Relaxed surfaces of FeTi15O32 (I-4m2)

Miller indices refer to the conventional cell with roughly a = 7.6 Å, c = 19.2 Å. A slab's termination, or an adsorbate's site, needn't be the most stable one. Unless it was free, the lattice is the bulk crystal's, which may come from another functional.

A (101) slab (2 Fe, 64 O and 30 Ti atoms, net moment 8 μB), relaxed in r2SCAN+U with the first 48 atoms held:
96
Lattice="7.5863 0 0 -3.7931 10.2714 0 0 0 27.6255" pbc="T T F"
O 1.905 3.417 9.628
O 5.681 3.417 9.628
O 3.793 8.548 9.596
O 0 8.561 9.622
Ti 0 0.094 10.316
Ti 3.793 0.127 10.353
Ti -1.867 5.286 10.37
Ti 1.867 5.286 10.37
O 1.89 0.486 10.512
O 5.696 0.486 10.512
O 0 5.622 10.504
O 3.793 5.738 10.55
O 0 1.948 11.094
O 3.793 1.958 11.087
O -1.869 7.102 11.092
O 1.869 7.102 11.092
Ti 1.891 2.336 11.233
Ti 5.695 2.336 11.233
Fe 3.793 7.47 11.238
Ti 0 7.513 11.256
O 3.793 9.201 11.926
O 1.904 4.182 11.966
O 5.682 4.182 11.966
O 0 9.326 11.976
O 1.895 2.01 13.15
O 5.692 2.01 13.15
O 3.793 7.127 13.173
O 0 7.154 13.163
Ti 1.889 3.844 13.879
Ti 5.698 3.844 13.879
Ti 3.793 8.943 13.896
Ti 0 8.991 13.892
O 0 4.215 14.027
O 3.793 4.213 14.026
O -1.903 9.362 14.023
O 1.903 9.362 14.023
O 0 0.553 14.603
O 3.793 0.556 14.616
O -1.888 5.681 14.609
O 1.888 5.681 14.609
Ti 3.793 6.026 14.746
Ti 1.891 0.931 14.768
Ti 5.695 0.931 14.768
Ti 0 6.069 14.763
O 1.904 2.777 15.503
O 5.682 2.777 15.503
O 0 7.923 15.5
O 3.793 7.917 15.498
O 1.889 4.913 6.138
O 5.699 4.912 6.139
O 0.001 10.051 6.127
O 3.795 10.054 6.122
O 1.894 1.929 6.74
O 5.69 1.93 6.741
O 3.793 7.058 6.745
O -0.001 7.054 6.765
Ti 0.001 1.404 6.908
Ti 3.794 1.405 6.916
Ti -1.896 6.535 6.931
Ti 1.897 6.537 6.931
O 3.794 3.356 7.536
O -1.894 8.496 7.522
O 1.895 8.495 7.521
O 0.002 3.355 7.55
Ti 1.89 3.739 7.603
Ti 5.683 3.736 7.605
Ti -0.001 8.879 7.594
Ti 3.793 8.865 7.587
O -0.001 0.5 8.46
O 3.791 0.506 8.464
O -1.918 5.632 8.478
O 1.914 5.632 8.477
O 3.797 5.733 16.628
O 1.877 0.553 16.652
O 5.708 0.555 16.652
O 0 5.707 16.66
Ti 1.873 2.467 17.53
Ti 5.713 2.465 17.529
Ti 3.795 7.531 17.452
Ti 0.001 7.601 17.518
O -0.002 2.836 17.591
O 3.792 2.92 17.581
O -1.907 7.959 17.59
O 1.907 7.961 17.589
Fe 3.791 4.701 18.196
Ti -0.003 4.822 18.217
Ti -1.917 9.917 18.195
Ti 1.912 9.918 18.195
O 1.889 4.261 18.374
O 5.698 4.263 18.374
O 0.001 9.403 18.352
O 3.793 9.384 18.387
O 3.79 6.27 18.949
O 1.909 1.284 18.979
O 5.673 1.285 18.979
O -0.001 6.435 19

A (101) slab (2 Fe, 64 O and 30 Ti atoms, net moment 8 μB), relaxed in r2SCAN+U with the first 28 atoms held:
96
Lattice="7.5863 0 0 -3.7931 10.2714 0 0 0 27.6255" pbc="T T F"
O 1.909 1.284 6.145
O 5.673 1.285 6.145
O -0.001 6.435 6.124
O 3.79 6.27 6.175
O 3.793 9.384 6.737
O 1.889 4.261 6.75
O 5.698 4.263 6.75
O 0.001 9.403 6.772
Fe 3.791 4.701 6.928
Ti -0.003 4.822 6.907
Ti -1.917 9.917 6.929
Ti 1.912 9.918 6.929
O -0.002 2.836 7.533
O 3.792 2.92 7.543
O -1.907 7.959 7.534
O 1.907 7.961 7.535
Ti 1.873 2.467 7.594
Ti 5.713 2.465 7.595
Ti 0.001 7.601 7.606
Ti 3.795 7.531 7.672
O 1.877 0.553 8.472
O 5.708 0.555 8.472
O 0 5.707 8.464
O 3.797 5.733 8.496
O 1.904 2.777 9.621
O 5.682 2.777 9.621
O 0 7.923 9.624
O 3.793 7.917 9.626
Ti 1.886 0.987 10.441
Ti 5.698 0.988 10.441
Ti -0.001 6.132 10.439
Ti 3.793 6.084 10.414
O 3.795 0.59 10.514
O -1.882 5.718 10.518
O 1.887 5.718 10.516
O 0.002 0.594 10.556
O 0.001 4.243 11.094
O 3.794 4.24 11.087
O -1.9 9.387 11.108
O 1.902 9.387 11.108
Ti 1.895 3.859 11.175
Ti 5.699 3.859 11.175
Ti 3.797 8.948 11.197
Ti 0.004 9.001 11.177
O 1.905 2.058 12
O 5.691 2.058 12.001
O 0.004 7.202 11.994
O 3.798 7.165 11.96
O 1.903 4.263 13.129
O 5.682 4.263 13.13
O 0 9.405 13.141
O 3.793 9.263 13.2
Fe 3.793 7.548 13.948
Ti 1.883 2.453 13.965
Ti 5.706 2.453 13.966
O -1.899 7.237 14.045
O 1.903 7.237 14.045
Ti -0.001 7.648 13.965
O 0.004 2.08 14.054
O 3.797 2.075 14.063
O 1.891 0.581 14.597
O 5.7 0.581 14.598
O 0.001 5.739 14.571
O 3.794 5.803 14.565
Ti 3.799 0.205 14.694
Ti -1.864 5.337 14.655
Ti 1.871 5.338 14.655
Ti 0.005 0.135 14.754
O 1.911 3.586 15.514
O 5.688 3.585 15.515
O 0.004 8.709 15.54
O 3.798 8.734 15.616
O 0.002 0.71 16.634
O 3.795 0.682 16.628
O -1.896 5.822 16.597
O 1.898 5.822 16.597
O 0.005 3.604 17.588
O 3.798 3.597 17.583
Ti 1.898 3.987 17.566
Ti 5.694 3.987 17.566
O -1.886 8.741 17.645
O 1.894 8.741 17.644
Ti 0.002 9.129 17.601
Ti 3.796 9.116 17.59
Ti 3.797 1.647 18.135
Ti -1.892 6.772 18.109
Ti 1.899 6.772 18.108
Ti 0.004 1.641 18.155
O 1.903 2.157 18.344
O 5.69 2.156 18.343
O 0.003 7.268 18.318
O 3.796 7.273 18.321
O 3.799 0.048 19.008
O 0.006 0.051 19.016
O -1.893 5.17 18.978
O 1.906 5.17 18.978

A (101) slab with H added as an adsorbate (2 Fe, 1 H, 64 O and 30 Ti atoms, net moment 9 μB), relaxed in r2SCAN+U with the first 28 atoms held:
97
Lattice="7.5863 0 0 -3.7931 10.2714 0 0 0 27.6255" pbc="T T F"
O 1.909 1.284 6.145
O 5.673 1.285 6.145
O -0.001 6.435 6.124
O 3.79 6.27 6.175
O 3.793 9.384 6.737
O 1.889 4.261 6.75
O 5.698 4.263 6.75
O 0.001 9.403 6.772
Fe 3.791 4.701 6.928
Ti -0.003 4.822 6.907
Ti -1.917 9.917 6.929
Ti 1.912 9.918 6.929
O -0.002 2.836 7.533
O 3.792 2.92 7.543
O -1.907 7.959 7.534
O 1.907 7.961 7.535
Ti 1.873 2.467 7.594
Ti 5.713 2.465 7.595
Ti 0.001 7.601 7.606
Ti 3.795 7.531 7.672
O 1.877 0.553 8.472
O 5.708 0.555 8.472
O 0 5.707 8.464
O 3.797 5.733 8.496
O 1.904 2.777 9.621
O 5.682 2.777 9.621
O 0 7.923 9.624
O 3.793 7.917 9.626
Ti 1.889 0.983 10.438
Ti 5.694 0.984 10.439
Ti 0 6.123 10.437
Ti 3.793 6.105 10.414
O 0.002 0.595 10.522
O 3.795 0.592 10.518
O -1.885 5.714 10.522
O 1.889 5.713 10.52
O 0.001 4.247 11.131
O 3.794 4.236 11.075
O -1.893 9.387 11.093
O 1.895 9.387 11.093
Ti 1.904 3.852 11.172
Ti 5.69 3.852 11.172
Ti 0.004 8.994 11.176
Ti 3.797 8.985 11.203
O 1.894 2.052 12
O 5.699 2.052 12
O 0.004 7.187 11.989
O 3.797 7.181 11.974
O 1.976 4.245 13.146
O 5.61 4.245 13.147
O 3.794 9.423 13.122
O -0.001 9.361 13.151
Fe 3.795 7.607 13.914
O 0.003 2.057 14.041
Ti 1.895 2.408 13.977
Ti 5.693 2.409 13.979
Ti 0.004 7.593 13.956
O 3.796 2.037 14.062
O -1.865 7.111 14.054
O 1.871 7.111 14.054
O 1.902 0.56 14.618
O 5.687 0.56 14.619
O 0.002 5.632 14.618
Ti 0.004 0.134 14.7
Ti 3.797 0.155 14.707
Ti -1.803 5.26 14.668
Ti 1.81 5.258 14.669
O 3.795 5.682 14.91
O 1.87 3.51 15.54
O 5.723 3.51 15.541
O 0.004 8.663 15.542
O 3.797 8.708 15.578
H 3.795 5.928 15.85
O 3.793 0.632 16.642
O 0.002 0.667 16.638
O -1.873 5.763 16.644
O 1.877 5.763 16.644
O 0.004 3.55 17.639
O 3.797 3.551 17.59
Ti 1.89 3.926 17.603
Ti 5.701 3.926 17.601
O -1.887 8.677 17.636
O 1.894 8.678 17.637
Ti 0.002 9.075 17.602
Ti 3.795 9.068 17.551
Ti 3.797 1.591 18.149
Ti 0.004 1.571 18.166
Ti -1.881 6.717 18.156
Ti 1.889 6.717 18.156
O 3.795 7.202 18.288
O 1.906 2.096 18.368
O 5.686 2.096 18.366
O 0.003 7.226 18.371
O 1.909 5.111 19.019
O 5.687 5.11 19.018
O 3.799 10.244 19.006
O 0.006 10.258 19.015

A (101) slab with H added as an adsorbate (2 Fe, 1 H, 64 O and 30 Ti atoms, net moment 9 μB), relaxed in r2SCAN+U with the first 28 atoms held:
97
Lattice="7.5863 0 0 -3.7931 10.2714 0 0 0 27.6255" pbc="T T F"
O 1.889 4.913 6.14
O 5.699 4.912 6.141
O 0.001 10.051 6.129
O 3.795 10.054 6.124
O 1.894 1.929 6.741
O 5.69 1.93 6.743
O 3.793 7.058 6.746
O -0.001 7.054 6.767
Ti 0.001 1.404 6.91
Ti 3.794 1.405 6.917
Ti -1.896 6.535 6.932
Ti 1.897 6.537 6.933
O 3.794 3.356 7.538
O -1.894 8.496 7.523
O 1.895 8.495 7.523
O 0.002 3.355 7.552
Ti 1.89 3.739 7.604
Ti 5.683 3.736 7.606
Ti -0.001 8.879 7.596
Ti 3.793 8.865 7.589
O -0.001 0.5 8.461
O 3.791 0.506 8.466
O -1.918 5.632 8.479
O 1.914 5.632 8.479
O 1.905 3.417 9.63
O 5.681 3.417 9.63
O 3.793 8.548 9.598
O 0 8.561 9.623
Ti -0.003 0.013 10.371
Ti 3.796 0.066 10.429
Ti 1.871 5.236 10.438
O 1.886 0.447 10.513
O 5.695 0.446 10.516
Ti -1.872 5.224 10.451
O -0.001 5.59 10.51
O 3.79 5.699 10.562
O -0.001 1.925 11.09
O 3.791 1.929 11.076
O -1.871 7.071 11.106
O 1.869 7.072 11.107
Ti 1.881 2.312 11.159
Ti 5.696 2.322 11.17
Fe 3.792 7.447 11.229
Ti -0.006 7.499 11.198
O 3.792 9.154 11.947
O 1.9 4.139 11.991
O 5.682 4.137 11.995
O -0.008 9.279 12.002
O 1.907 1.94 13.124
O 5.672 1.938 13.123
O -0.005 7.073 13.15
O 3.799 7.049 13.167
Ti 1.901 3.769 13.905
Ti 5.691 3.735 13.959
O 0.001 4.107 14.041
Ti 3.781 8.8 13.99
Ti 0.009 8.86 13.976
O -1.9 9.246 14.049
O 1.891 9.248 14.031
O 3.792 4.111 14.057
O -0.005 0.474 14.533
O 3.788 0.462 14.607
Ti 1.878 0.841 14.63
O -1.888 5.592 14.611
O 1.89 5.596 14.595
Ti 5.692 0.868 14.657
Ti -0.006 6.004 14.691
Ti 3.795 5.979 14.758
O 1.905 2.642 15.521
O 5.69 2.622 15.521
O 0.014 7.764 15.539
O 3.774 7.797 15.533
O 1.834 0.401 16.611
O 5.717 0.37 16.603
O 0.003 5.521 16.631
O 3.794 5.581 16.631
Ti 1.91 2.328 17.405
Ti 5.701 2.222 17.558
O 0.015 2.559 17.572
O 3.794 2.585 17.595
Ti 0.031 7.342 17.582
Ti 3.776 7.286 17.643
O 1.889 7.747 17.629
O -1.888 7.777 17.562
Ti -1.927 9.618 18.04
Ti -0.01 4.558 18.15
Ti 1.903 9.709 18.116
Fe 3.819 4.526 18.2
O 1.862 4.017 18.335
O -0.012 9.208 18.329
O 5.743 4.009 18.372
O 3.807 9.227 18.364
O 5.649 1.031 18.991
O -0.008 6.174 19.002
O 3.813 6.221 19.046
O 2.008 1.033 19.064
H 2.791 1.2 19.603

A (101) slab with H added as an adsorbate (2 Fe, 1 H, 64 O and 30 Ti atoms, net moment 9 μB), relaxed in r2SCAN+U with the first 28 atoms held:
97
Lattice="7.5863 0 0 -3.7931 10.2714 0 0 0 27.6255" pbc="T T F"
O 1.889 4.913 6.14
O 5.699 4.912 6.141
O 0.001 10.051 6.129
O 3.795 10.054 6.124
O 1.894 1.929 6.741
O 5.69 1.93 6.743
O 3.793 7.058 6.746
O -0.001 7.054 6.767
Ti 0.001 1.404 6.91
Ti 3.794 1.405 6.917
Ti -1.896 6.535 6.932
Ti 1.897 6.537 6.933
O 3.794 3.356 7.538
O -1.894 8.496 7.523
O 1.895 8.495 7.523
O 0.002 3.355 7.552
Ti 1.89 3.739 7.604
Ti 5.683 3.736 7.606
Ti -0.001 8.879 7.596
Ti 3.793 8.865 7.589
O -0.001 0.5 8.461
O 3.791 0.506 8.466
O -1.918 5.632 8.479
O 1.914 5.632 8.479
O 1.905 3.417 9.63
O 5.681 3.417 9.63
O 3.793 8.548 9.598
O 0 8.561 9.623
Ti -0.001 0.008 10.372
Ti 3.793 0.073 10.417
O 1.887 0.442 10.515
O 5.693 0.443 10.516
Ti -1.875 5.224 10.452
Ti 1.876 5.226 10.452
O -0.002 5.589 10.511
O 3.791 5.698 10.564
O -0.002 1.924 11.083
O 3.792 1.927 11.071
O -1.87 7.071 11.109
O 1.868 7.07 11.114
Ti 1.878 2.319 11.161
Ti 5.699 2.319 11.165
Fe 3.79 7.446 11.24
Ti -0.004 7.489 11.19
O 1.901 4.136 11.992
O 5.679 4.138 11.995
O 3.787 9.155 11.955
O -0.007 9.277 12.003
O 1.905 1.939 13.111
O 5.679 1.938 13.115
O 3.804 7.045 13.18
O -0.005 7.074 13.16
Ti 1.91 3.734 13.949
Ti -0.006 8.889 13.931
Ti 5.68 3.73 13.955
O -0.002 4.113 14.042
Ti 3.789 8.795 14.004
O -1.901 9.236 14.046
O 1.887 9.233 14.042
O 3.794 4.113 14.06
O -0.006 0.471 14.525
O 3.787 0.467 14.573
Ti 1.874 0.866 14.639
Ti 5.695 0.861 14.645
O -1.886 5.583 14.639
O 1.891 5.592 14.599
Ti 0.001 5.975 14.67
Ti 3.791 5.973 14.778
O 1.904 2.621 15.504
O 5.674 2.614 15.509
O -0.011 7.78 15.559
O 3.778 7.795 15.558
O 1.858 0.38 16.583
O 5.71 0.363 16.586
O 0.056 5.54 16.641
O 3.768 5.572 16.647
Ti -0.017 7.437 17.443
Ti 1.916 2.212 17.542
Ti 5.664 2.211 17.543
O -0.003 2.605 17.488
O 3.786 2.598 17.577
Ti 3.779 7.275 17.667
O -1.892 7.727 17.653
O 1.858 7.694 17.703
Ti 0.012 4.453 18.065
Ti -1.942 9.707 18.092
Ti 1.911 9.7 18.103
Fe 3.794 4.504 18.212
O -0.015 9.221 18.247
O 3.78 9.199 18.332
O 1.832 4.014 18.388
O 5.749 3.998 18.369
O 1.885 1.032 18.963
O 5.683 1.028 18.965
O -0.165 6.152 19.09
O 3.861 6.19 19.073
H -1.024 6.26 19.52

A (101) slab with H added as an adsorbate (2 Fe, 1 H, 64 O and 30 Ti atoms, net moment 9 μB), relaxed in r2SCAN+U with the first 28 atoms held:
97
Lattice="7.5863 0 0 -3.7931 10.2714 0 0 0 27.6255" pbc="T T F"
O 1.889 4.913 6.14
O 5.699 4.912 6.141
O 0.001 10.051 6.129
O 3.795 10.054 6.124
O 1.894 1.929 6.741
O 5.69 1.93 6.743
O 3.793 7.058 6.746
O -0.001 7.054 6.767
Ti 0.001 1.404 6.91
Ti 3.794 1.405 6.917
Ti -1.896 6.535 6.932
Ti 1.897 6.537 6.933
O 3.794 3.356 7.538
O -1.894 8.496 7.523
O 1.895 8.495 7.523
O 0.002 3.355 7.552
Ti 1.89 3.739 7.604
Ti 5.683 3.736 7.606
Ti -0.001 8.879 7.596
Ti 3.793 8.865 7.589
O -0.001 0.5 8.461
O 3.791 0.506 8.466
O -1.918 5.632 8.479
O 1.914 5.632 8.479
O 1.905 3.417 9.63
O 5.681 3.417 9.63
O 3.793 8.548 9.598
O 0 8.561 9.623
Ti 0.001 0.004 10.366
Ti 3.795 0.065 10.428
O 1.886 0.438 10.521
O 5.698 0.439 10.52
Ti -1.869 5.212 10.451
Ti 1.866 5.214 10.452
O -0.004 5.596 10.516
O 3.789 5.685 10.558
O 0 1.924 11.085
O 3.793 1.926 11.069
O -1.886 7.073 11.115
O 1.88 7.071 11.12
Ti 1.881 2.313 11.167
Ti 5.699 2.313 11.17
Fe 3.789 7.419 11.223
Ti -0.006 7.505 11.203
O 1.898 4.134 11.992
O 5.676 4.135 11.995
O 3.791 9.137 11.957
O -0.001 9.269 12.003
O 1.911 1.934 13.114
O 5.678 1.933 13.117
O 3.796 7.037 13.204
O -0.01 7.065 13.158
Ti 1.883 3.724 13.957
Ti 5.695 3.721 13.961
O -0.007 4.105 14.033
Ti 0.002 8.849 13.99
Ti 3.798 8.818 13.953
O -1.9 9.229 14.044
O 1.9 9.225 14.045
O 3.788 4.106 14.067
O 0.001 0.465 14.524
O 3.794 0.457 14.574
Ti 1.889 0.859 14.648
O -1.894 5.575 14.643
O 1.882 5.583 14.606
Ti 5.693 0.854 14.652
Ti 3.784 5.938 14.741
Ti -0.007 5.996 14.699
O 1.88 2.615 15.505
O 5.694 2.609 15.51
O 0.001 7.759 15.555
O 3.8 7.812 15.571
O 1.897 0.37 16.585
O 5.696 0.358 16.59
O 0.02 5.514 16.638
O 3.739 5.602 16.652
O -0.002 2.581 17.542
O 3.789 2.586 17.547
Ti 3.797 7.388 17.457
Ti 1.887 2.214 17.554
Ti 5.694 2.213 17.553
Ti 0.005 7.321 17.608
O -1.903 7.715 17.65
O 1.911 7.694 17.679
Ti 0 4.527 18.139
Fe 3.781 4.457 18.143
Ti -1.89 9.704 18.098
Ti 1.898 9.7 18.109
O 0.004 9.185 18.308
O 3.798 9.208 18.284
O 1.858 4.011 18.376
O 5.724 4.006 18.363
O 1.895 1.021 18.972
O 5.687 1.02 18.975
O -0.054 6.147 19.019
O 3.909 6.184 19.12
H 4.755 6.282 19.574

A (101) slab (2 Fe, 64 O and 30 Ti atoms, net moment 8 μB), relaxed in r2SCAN+U with the first 28 atoms held:
96
Lattice="7.5863 0 0 -3.7931 10.2714 0 0 0 27.6255" pbc="T T F"
O 1.889 4.913 6.14
O 5.699 4.912 6.141
O 0.001 10.051 6.129
O 3.795 10.054 6.124
O 1.894 1.929 6.741
O 5.69 1.93 6.743
O 3.793 7.058 6.746
O -0.001 7.054 6.767
Ti 0.001 1.404 6.91
Ti 3.794 1.405 6.917
Ti -1.896 6.535 6.932
Ti 1.897 6.537 6.933
O 3.794 3.356 7.538
O -1.894 8.496 7.523
O 1.895 8.495 7.523
O 0.002 3.355 7.552
Ti 1.89 3.739 7.604
Ti 5.683 3.736 7.606
Ti -0.001 8.879 7.596
Ti 3.793 8.865 7.589
O -0.001 0.5 8.461
O 3.791 0.506 8.466
O -1.918 5.632 8.479
O 1.914 5.632 8.479
O 1.905 3.417 9.63
O 5.681 3.417 9.63
O 3.793 8.548 9.598
O 0 8.561 9.623
Ti 0.001 0.007 10.371
Ti 3.794 0.066 10.428
O 1.886 0.44 10.52
O 5.696 0.44 10.519
Ti -1.87 5.219 10.451
Ti 1.869 5.219 10.451
O -0.003 5.592 10.513
O 3.79 5.691 10.558
O -0.001 1.923 11.087
O 3.792 1.927 11.07
O -1.878 7.072 11.113
O 1.874 7.071 11.114
Ti 1.881 2.316 11.165
Ti 5.698 2.316 11.165
Fe 3.789 7.433 11.222
Ti -0.004 7.502 11.198
O 1.898 4.133 11.993
O 5.678 4.133 11.993
O 3.789 9.141 11.958
O -0.004 9.272 12.004
O 1.911 1.932 13.117
O 5.676 1.932 13.117
O 3.793 7.036 13.183
O -0.001 7.066 13.154
Ti 1.888 3.724 13.955
Ti 5.695 3.724 13.954
O -0.004 4.102 14.033
Ti 3.793 8.799 13.987
Ti -0.001 8.854 13.982
O -1.902 9.226 14.05
O 1.895 9.226 14.049
O 3.789 4.096 14.059
O -0.002 0.459 14.521
O 3.791 0.457 14.588
Ti 1.883 0.854 14.645
Ti 5.695 0.854 14.645
O -1.889 5.58 14.609
O 1.884 5.58 14.609
Ti 3.787 5.944 14.724
Ti -0.005 5.995 14.686
O 1.872 2.613 15.513
O 5.701 2.613 15.513
O -0.005 7.758 15.547
O 3.788 7.776 15.562
O 1.864 0.379 16.589
O 5.721 0.379 16.589
O -0.001 5.52 16.636
O 3.791 5.552 16.616
Ti 1.869 2.231 17.547
Ti 5.708 2.231 17.545
Ti 3.791 7.294 17.535
O -0.006 2.614 17.606
O 3.787 2.694 17.556
Ti -0.002 7.361 17.579
O -1.911 7.721 17.638
O 1.902 7.721 17.638
Ti -1.916 9.702 18.098
Ti 1.91 9.702 18.098
Fe 3.788 4.473 18.161
Ti -0.005 4.593 18.158
O 1.892 4.047 18.343
O 5.685 4.047 18.341
O -0.003 9.206 18.28
O 3.79 9.187 18.323
O 1.914 1.044 18.955
O 5.657 1.044 18.955
O 3.787 6.021 18.972
O -0.007 6.182 19.014
